Relaxed structures from a DFT study of gaseous As(OEt)2; name: diethoxoarsenic

They can include metastable forms and fragments. An ion may have rearranged or come apart. Learned potentials proposed many of the starting structures.

The neutral form of As(OEt)2 (1 As, 4 C, 10 H and 2 O atoms, doublet), relaxed in ωB97X-D3(BJ):
17
pbc="F F F"
As -1.938 1.551 -0.133
C -0.891 -2.311 -0.901
C -1.36 -1.169 -0.019
O -1.716 -0.059 -0.85
H -1.682 -2.605 -1.608
H -0.005 -2.012 -1.482
H -0.627 -3.187 -0.287
H -2.239 -1.473 0.578
H -0.567 -0.874 0.69
C 1.98 1.439 0.976
C 0.842 1.585 -0.016
O -0.384 1.742 0.706
H 2.94 1.334 0.446
H 1.831 0.55 1.608
H 2.037 2.322 1.631
H 0.784 0.7 -0.675
H 0.998 2.467 -0.664

The cation of As(OEt)2 (1 As, 4 C, 10 H and 2 O atoms, charge +1, singlet), relaxed in ωB97X-D3(BJ):
17
pbc="F F F"
As -0.146 1.038 1.086
C 0.179 1.425 -2.455
C 1.221 1.529 -1.365
O 0.589 1.962 -0.103
H -0.552 0.63 -2.24
H 0.682 1.173 -3.401
H -0.348 2.38 -2.591
H 1.735 0.577 -1.178
H 1.96 2.316 -1.564
C -1.028 -1.557 2.42
C -0.338 -1.767 1.091
O 0.088 -0.517 0.449
H -1.312 -2.536 2.834
H -0.366 -1.073 3.158
H -1.955 -0.967 2.316
H -0.991 -2.253 0.353
H 0.583 -2.36 1.188

The anion of As(OEt)2 (1 As, 4 C, 10 H and 2 O atoms, charge -1, singlet), relaxed in ωB97X-D3(BJ):
17
pbc="F F F"
As -1.579 1.338 -0.75
C -0.786 -1.599 1.008
C -1.734 -1.403 -0.174
O -1.256 -0.464 -1.104
H 0.205 -1.932 0.657
H -0.654 -0.643 1.538
H -1.183 -2.355 1.711
H -1.868 -2.37 -0.704
H -2.729 -1.094 0.21
C 1.864 0.685 -0.494
C 1.087 1.951 -0.136
O -0.171 1.678 0.425
H 2.855 0.935 -0.915
H 1.293 0.098 -1.23
H 2.011 0.057 0.401
H 0.977 2.575 -1.047
H 1.668 2.544 0.604
